Relaxed structures from a DFT study of a Ga vacancy near the interface of Al2O3 on GaN(0001)

They can include metastable forms and reference structures, such as a clean host or a free molecule. Learned potentials proposed many of the starting structures, and made any amorphous part.

A periodic cell (Al104Ga149H8N150O158, charge -3), relaxed in HSE06:
569
Lattice="11.037 11.47 0 -11.92 11.47 0 -0.3313 -0.3754 23.6772" pbc="T T T"
N -3.616 5.5 0.03
N 0.794 10.091 0.021
N -4.055 16.97 0.039
N 0.35 21.56 0.038
N 2.528 4.004 0.075
N -0.521 4.784 0.11
N -4.516 8.558 0.141
N 6.963 8.557 0.147
N -3.176 13.929 0.11
N 8.302 13.928 0.113
N 2.086 15.478 0.083
N -0.962 16.258 0.126
N 0.336 1.688 0.194
N 4.75 6.268 0.159
N 1.685 7.066 0.235
N -7.574 9.367 0.187
N 3.909 9.369 0.173
N -5.381 11.646 0.23
N 6.1 11.646 0.232
N -0.102 13.163 0.185
N 4.308 17.739 0.169
N -1.429 7.836 0.268
N -2.323 10.892 0.261
N 9.154 10.889 0.284
N 1.244 18.535 0.259
N -1.873 19.304 0.292
Ga -8.932 10.631 0.747
Ga 2.542 10.626 0.747
Ga -6.759 12.957 0.679
Ga 4.717 12.954 0.682
Ga -9.763 13.67 0.712
Ga 1.717 13.661 0.711
Ga -4.562 15.21 0.678
Ga 6.917 15.215 0.681
Ga -1.001 3.017 0.776
Ga 4.308 4.478 0.758
Ga 1.224 5.254 0.804
Ga -1.894 6.013 0.802
Ga -4.916 6.756 0.776
Ga 3.475 7.578 0.82
Ga 0.344 8.359 0.849
Ga -5.804 9.83 0.83
Ga 5.664 9.832 0.829
Ga -0.51 11.336 0.797
Ga -3.614 12.198 0.85
Ga -1.44 14.476 0.776
Ga 3.872 15.943 0.759
Ga 0.786 16.714 0.81
Ga -2.341 17.474 0.807
Ga -5.369 18.223 0.775
Ga 3.044 19.046 0.826
Ga -0.098 19.83 0.84
Ga -0.956 22.813 0.804
Ga -2.784 9.083 0.88
Ga 8.682 9.085 0.889
Ga 7.858 12.206 0.859
N 2.113 2.205 2.672
N -0.977 2.971 2.719
N 4.305 4.5 2.71
N 1.223 5.263 2.723
N -1.863 6.014 2.728
N -4.943 6.795 2.727
N 6.533 6.794 2.727
N 3.444 7.576 2.734
N -8.938 10.628 2.706
N 2.549 10.629 2.685
N -0.532 11.386 2.716
N -6.737 12.922 2.662
N 4.747 12.921 2.661
N 1.673 13.678 2.671
N -1.418 14.453 2.719
N -4.526 15.209 2.671
N 6.956 15.205 2.67
N 3.869 15.967 2.715
N 0.79 16.739 2.747
N -0.965 22.848 2.741
N 0.355 8.338 2.755
N -2.757 9.107 2.78
N 8.726 9.096 2.808
N -5.831 9.863 2.759
N 5.657 9.863 2.758
N -3.636 12.175 2.769
N 7.849 12.168 2.78
N -2.305 17.493 2.752
N 2.999 19.039 2.758
N -0.085 19.806 2.771
Ga -8.489 12.416 3.347
Ga -6.286 14.7 3.337
Ga 5.204 14.69 3.338
Ga 0.354 1.708 3.364
Ga 2.538 3.997 3.372
Ga -0.534 4.766 3.384
Ga -3.619 5.513 3.37
Ga 4.749 6.292 3.37
Ga -4.501 8.579 3.415
Ga 6.952 8.575 3.409
Ga -7.604 9.365 3.375
Ga 3.861 9.362 3.368
Ga -2.291 10.885 3.391
Ga 9.179 10.891 3.403
Ga -5.409 11.663 3.368
Ga 6.065 11.661 3.372
Ga 2.987 12.397 3.353
Ga -0.088 13.157 3.367
Ga -3.193 13.96 3.37
Ga 8.288 13.965 3.375
Ga 2.112 15.445 3.367
Ga -0.976 16.222 3.39
Ga -4.082 16.978 3.362
Ga 4.334 17.75 3.364
Ga 1.237 18.518 3.399
Ga -1.861 19.279 3.393
Ga 0.356 21.59 3.406
Ga 1.659 7.064 3.457
Ga -1.402 7.816 3.453
Ga 0.791 10.103 3.46
N 0.347 1.689 5.32
N 2.548 3.942 5.318
N -0.538 4.736 5.328
N -3.651 5.49 5.309
N 4.806 6.291 5.311
N 1.795 6.922 5.298
N -1.581 7.765 5.295
N -4.551 8.612 5.344
N 6.978 8.597 5.35
N -7.625 9.363 5.323
N 3.888 9.368 5.309
N 0.829 10.285 5.298
N -2.306 10.903 5.329
N 9.189 10.886 5.349
N -5.409 11.667 5.315
N 6.088 11.658 5.32
N -8.494 12.398 5.303
N 3.02 12.443 5.298
N -0.108 13.219 5.311
N 8.302 13.937 5.33
N -3.186 13.957 5.323
N -6.279 14.704 5.294
N 5.208 14.7 5.294
N 2.106 15.465 5.322
N -0.974 16.243 5.34
N -4.055 16.994 5.311
N 4.321 17.766 5.314
N 1.227 18.52 5.344
N -1.852 19.29 5.341
N 0.34 21.58 5.348
Ga 4.298 4.522 5.916
Ga -1.851 6.059 5.934
Ga -4.923 6.808 5.937
Ga 6.54 6.8 5.949
Ga 3.402 7.573 5.92
Ga -2.699 9.082 5.939
Ga 2.521 10.625 5.937
Ga -6.736 12.93 5.945
Ga 4.753 12.928 5.949
Ga -4.518 15.218 5.946
Ga 3.883 15.975 5.924
Ga -0.088 -0.076 5.995
Ga 2.107 2.198 5.975
Ga -0.965 2.978 5.977
Ga -4.07 3.741 5.952
Ga 1.227 5.296 5.953
Ga -8.036 7.571 5.95
Ga 8.747 9.1 5.974
Ga -5.85 9.881 5.953
Ga 5.627 9.874 5.957
Ga -8.935 10.632 5.975
Ga -0.509 11.373 5.95
Ga -3.624 12.154 5.952
Ga 7.849 12.158 5.965
Ga 1.663 13.661 5.957
Ga -1.414 14.451 5.971
Ga 0.791 16.733 5.984
Ga -2.304 17.505 5.964
Ga -0.092 19.797 5.987
N 2.097 2.198 7.941
N -0.957 2.956 7.946
N -4.063 3.743 7.906
N 4.309 4.521 7.871
N 1.216 5.24 7.941
N -1.878 6.004 7.898
N -4.932 6.824 7.891
N 6.554 6.821 7.898
N -8.048 7.583 7.902
N 3.458 7.587 7.884
N -2.736 9.12 7.902
N -5.857 9.896 7.904
N 5.639 9.892 7.911
N -8.948 10.636 7.926
N 2.569 10.657 7.898
N -0.532 11.419 7.919
N 7.855 12.147 7.921
N -3.629 12.156 7.909
N -6.748 12.932 7.896
N 4.748 12.937 7.9
N 1.661 13.684 7.93
N -1.406 14.448 7.936
N -4.51 15.223 7.897
N 3.878 15.993 7.872
N -2.308 17.506 7.915
N -0.09 19.791 7.943
N -3.15 20.571 7.926
N -0.073 -0.088 7.954
N 0.781 16.742 7.959
Ga -2.737 2.466 8.538
Ga 2.563 3.987 8.541
Ga -6.696 6.312 8.483
Ga 4.771 6.312 8.481
Ga 1.707 7.035 8.477
Ga -1.455 7.79 8.494
N 0.349 8.325 8.47
Ga -4.498 8.633 8.502
Ga 6.978 8.625 8.508
Ga -7.613 9.375 8.536
Ga 3.855 9.371 8.53
Ga 0.807 10.151 8.512
Ga -5.404 11.684 8.541
Ga -3.184 13.935 8.526
Ga -6.291 14.719 8.496
Ga 5.201 14.715 8.504
Ga 2.137 15.456 8.534
Ga 0.35 1.681 8.63
Ga -0.567 4.767 8.571
Ga -3.627 5.536 8.551
Ga -10.687 10.093 8.611
Ga -2.274 10.887 8.558
Ga 9.195 10.89 8.576
Ga 6.07 11.681 8.557
Ga -8.498 12.411 8.584
Ga 2.991 12.413 8.573
Ga -0.094 13.157 8.61
Ga -1.011 16.232 8.57
Ga -4.073 17.005 8.551
Ga 1.243 18.534 8.571
Ga -1.852 19.269 8.58
N -6.687 6.338 10.411
N 4.795 6.325 10.413
N -4.497 8.687 10.442
N 6.996 8.673 10.444
N -6.29 14.736 10.428
N 5.197 14.744 10.432
N -2.736 2.467 10.48
N 2.595 3.979 10.514
N -3.665 5.541 10.521
N 1.759 6.99 10.548
N -1.496 7.743 10.517
N -7.628 9.391 10.48
N 3.854 9.385 10.487
N 0.839 10.163 10.53
N -2.252 10.902 10.519
N 9.219 10.894 10.526
N -5.426 11.73 10.49
N 6.046 11.729 10.514
N -8.522 12.408 10.544
N 2.974 12.429 10.538
N -3.179 13.945 10.466
N 2.166 15.468 10.501
N -1.039 16.236 10.547
N -4.096 17.009 10.515
N -1.846 19.235 10.537
N 0.346 1.645 10.636
N -0.599 4.757 10.56
Ga 0.35 8.297 10.577
N -10.675 10.03 10.579
N -0.095 13.147 10.616
N 1.262 18.513 10.56
Ga -4.082 3.738 11.05
Ga 1.223 5.239 11.03
Ga -5.843 9.936 11.049
Ga 5.63 9.925 11.049
Ga -4.53 15.197 11.045
Ga 0.787 16.699 10.996
Ga -1.002 2.949 11.141
Ga 4.37 4.567 11.065
Ga -4.95 6.891 11.069
Ga 6.518 6.874 11.054
Ga -7.978 7.601 11.078
Ga 3.486 7.59 11.091
Ga -2.702 9.122 11.092
Ga 8.774 9.118 11.084
Ga -3.628 12.154 11.149
Ga -6.762 12.996 11.15
Ga -1.446 14.421 11.125
Ga 3.944 16.046 11.065
Ga 2.123 2.229 11.216
Ga -8.938 10.628 11.205
Ga 2.547 10.644 11.21
Ga 7.841 12.156 11.164
Ga 4.707 13.018 11.173
Ga 1.684 13.703 11.191
Ga -0.098 19.718 11.244
Ga -1.94 6.042 11.283
Ga -11.988 11.283 11.29
Ga -0.495 11.301 11.284
Ga -2.381 17.499 11.262
H -3.6 12.148 12.692
H 7.891 12.116 12.704
O -4.871 7.416 12.838
O 6.608 7.368 12.825
O 0.644 16.512 12.83
O 1.08 5.039 12.865
O -7.584 7.53 12.881
O 3.905 7.484 12.893
O -2.398 8.998 12.93
O -6.14 10.015 12.87
O 5.365 9.955 12.877
O -7.078 13.359 12.936
O 4.347 13.467 12.94
O -4.607 14.854 12.874
O 6.872 14.856 12.88
O -7.184 16.215 12.93
O 4.326 16.277 12.918
O -2.839 20.433 12.917
O 1.399 13.955 13.042
O 1.833 2.47 13.068
O -1.095 3.001 13.089
O -2.468 6.121 13.144
O -0.217 10.772 13.095
O -8.925 10.851 13.098
O 2.599 10.884 13.111
O -1.533 14.495 13.068
O -2.874 17.606 13.132
O -0.687 22.178 13.089
O -0.216 19.334 13.161
O 0.19 7.865 13.433
Al -3.3 7.693 13.675
Al -6.325 14.754 13.74
Al 5.163 14.813 13.743
Al -3.763 19.14 13.653
Al 0.485 3.61 13.807
Al 5.314 8.335 13.795
Al -6.164 8.403 13.801
Al 0.062 15.064 13.777
Al -2.763 2.903 13.884
Al 4.012 6.051 13.926
Al 4.198 10.822 13.927
Al -7.305 10.913 13.922
Al -3.197 14.37 13.872
Al 3.591 17.568 13.913
Al 0.388 17.856 13.931
Al 0.813 6.384 13.986
Al -0.84 9.24 13.985
Al -1.347 20.678 14.056
Al -10.352 11.141 14.305
Al 1.154 11.226 14.31
Al 2.403 13.93 14.524
Al -9.123 13.876 14.571
O -3.266 12.802 14.748
O 8.19 12.797 14.748
O 1.982 17.69 14.748
O -0.322 5.195 14.849
O 2.431 6.159 14.793
O 6.976 8.597 14.848
O -0.742 16.724 14.822
Al -2.185 5.726 14.923
O -4.518 8.634 14.866
Al -2.584 17.203 14.91
O -7.229 9.438 14.962
O 4.269 9.374 14.975
O -6.399 11.941 15.025
O 5.055 11.921 14.995
O -7.806 15.022 15.02
O 3.676 15.114 15.01
O 5.103 6.826 15.05
O -6.402 6.888 15.059
O -1.978 7.575 15.146
O -0.048 12.352 15.12
O -2.281 19.091 15.105
O 0.394 0.78 15.161
O -2.537 4.005 15.199
O -1.991 10.239 15.215
O 9.435 10.237 15.205
O -8.901 12.223 15.244
O -5.27 14.44 15.226
O 6.183 14.437 15.233
O -2.946 15.484 15.176
O 0.261 21.103 15.238
O 0.786 9.793 15.306
O 2.558 12.305 15.259
O 1.319 3.139 15.39
Al -1.768 11.974 15.353
Al 9.68 11.962 15.354
O 0.911 14.679 15.36
Al -4.897 12.634 15.585
Al 6.549 12.631 15.57
O -4.003 5.908 15.716
O -4.385 17.4 15.676
Al -3.478 9.627 15.929
Al 7.96 9.623 15.931
Al -4.979 7.332 16.127
Al 6.5 7.306 16.119
Al -4.04 4.197 16.32
Al -4.452 15.678 16.29
Al 2.396 6.452 16.535
O -4.203 11.087 16.534
O 7.24 11.076 16.532
Al -7.426 12.305 16.507
Al 4.021 12.312 16.487
Al 1.98 17.965 16.498
Al 0.596 1.935 16.639
Al -0.203 5.006 16.637
Al -7.411 9.157 16.646
Al 0.185 13.457 16.617
Al -0.594 16.527 16.617
Al 4.044 9.127 16.66
Al -7.565 15.409 16.743
Al 3.898 15.438 16.743
O -1.174 1.39 16.845
O -8.9 8.222 16.833
O -1.588 12.889 16.845
O 2.549 8.191 16.858
Al 0.987 9.169 16.901
O 0.311 17.955 16.901
Al 0.528 20.568 16.889
O -1.772 5.8 16.987
O 0.748 6.375 16.971
Al -1.89 7.587 17.026
O -2.182 17.289 16.964
Al -2.305 19.071 17.017
O -3.526 8.296 17.116
O 7.967 8.268 17.082
O -5.765 12.888 17.205
O 5.686 12.878 17.188
O 5.315 8.033 17.344
O -8.099 13.822 17.319
O 3.376 13.848 17.305
O 3.256 5.199 17.433
O -6.168 8.052 17.352
O -0.693 8.856 17.429
O 3.951 10.737 17.438
O -5.988 15.969 17.383
O 5.468 15.959 17.41
O 2.788 16.7 17.418
O -1.157 20.361 17.439
O -0.083 3.495 17.523
O -7.509 10.744 17.46
O -0.468 15.02 17.505
O -2.986 3.79 17.793
O -3.405 15.278 17.77
Al -1.903 2.445 18.024
Al -2.348 13.917 18.019
Al -4.758 11.811 18.058
Al 6.7 11.819 18.054
O -10.448 12.83 18.109
O 1.044 12.869 18.115
O -9.937 9.845 18.477
O 1.563 9.871 18.495
Al -2.424 5.336 18.706
O -3.423 12.646 18.747
O 8.046 12.636 18.745
Al -2.851 16.815 18.693
O -1.788 7.21 19.008
Al -8.587 13.796 19.016
Al 2.877 13.804 18.996
O -2.223 18.685 19.002
Al -6.421 7.677 19.065
Al 5.067 7.674 19.065
Al -1.205 9.285 19.109
Al -1.659 20.759 19.124
O -5.569 10.778 19.235
O 5.892 10.785 19.23
Al -10.403 11.44 19.208
Al 1.082 11.463 19.211
Al -6.019 16.109 19.211
Al 5.446 16.106 19.23
O 2.128 3.661 19.341
O -2.795 10.112 19.346
Al 4.069 10.648 19.339
O -0.634 11.008 19.303
O 1.691 15.152 19.345
O -1.085 22.472 19.332
Al 0.3 3.445 19.394
Al 2.932 5.307 19.376
O -6.839 6.012 19.427
O 4.656 6.008 19.429
O -7.746 8.811 19.427
O 3.741 8.807 19.409
O 8.67 10.107 19.357
Al -7.39 10.646 19.354
Al -0.131 14.93 19.38
O -1.208 16.425 19.448
Al 2.48 16.795 19.377
O -0.928 2.173 19.521
O -0.773 4.941 19.451
O 1.688 6.634 19.479
O -1.36 13.661 19.504
O 1.226 18.115 19.467
Al 1.938 8.44 19.649
O -8.533 12.065 19.595
O 2.948 12.08 19.588
O -3.944 5.198 19.717
Al -2.062 11.961 19.671
Al 9.402 11.955 19.681
O -7.102 14.747 19.689
O 4.365 14.742 19.699
O -4.373 16.669 19.707
Al 1.49 19.917 19.658
Al -0.193 6.652 19.797
Al -0.643 18.13 19.818
O -4.995 8.088 19.938
O 6.491 8.097 19.937
Al -4.362 9.669 19.852
Al 7.098 9.69 19.868
O 0.117 8.486 20.064
O -0.336 19.964 20.088
O -10.342 11.186 21.137
O 1.132 11.201 21.132
O 0.539 3.616 21.308
O 3.058 5.114 21.296
O -7.506 10.619 21.319
O 3.966 10.622 21.305
O -5.183 13.572 21.35
O 0.097 15.096 21.309
O 2.602 16.604 21.305
O -2.607 12.096 21.4
O 8.859 12.09 21.412
O 6.289 13.569 21.354
O -0.698 6.311 21.54
O -9.446 8.655 21.473
O 2.037 8.663 21.459
O -8.519 13.748 21.533
O 2.951 13.754 21.545
O -6.106 16.249 21.53
O 5.361 16.249 21.528
O -2.516 3.854 21.582
O -4.236 9.752 21.619
O 7.232 9.757 21.634
Al -6.673 14.419 21.581
Al 4.797 14.415 21.581
O -2.952 15.326 21.586
O -1.146 17.783 21.556
Al -3.874 5.132 21.667
O -3.459 6.923 21.718
O -6.658 7.643 21.741
O 4.824 7.643 21.734
O -1.45 9.262 21.715
Al -8.759 11.921 21.681
Al 2.716 11.925 21.683
Al -4.311 16.6 21.663
O -3.902 18.393 21.724
O -1.901 20.73 21.742
Al 0.476 9.598 21.768
Al 0.028 21.064 21.772
Al 2.234 3.637 21.874
Al -0.87 4.518 21.915
Al -4.849 8.067 21.892
Al 6.626 8.067 21.894
Al -3.571 13.602 21.906
Al 7.902 13.606 21.909
Al 1.792 15.114 21.877
Al -1.31 15.986 21.925
Al 4.479 5.896 21.982
Al -7.819 9.004 22.013
Al 3.659 9.008 22.006
Al 4.033 17.367 21.989
Al -1.845 7.523 22.129
Al -2.714 10.471 22.129
Al 8.754 10.473 22.147
Al -2.295 18.994 22.147
H -0.451 12.771 22.844
H -0.016 1.294 22.853
H 1.344 6.72 22.895
H -5.677 11.239 22.889
H 5.805 11.243 22.891
H 0.91 18.186 22.919
N -8.828 11.984 23.65
N 2.653 11.985 23.646
N -6.662 14.34 23.649
N 4.816 14.34 23.65
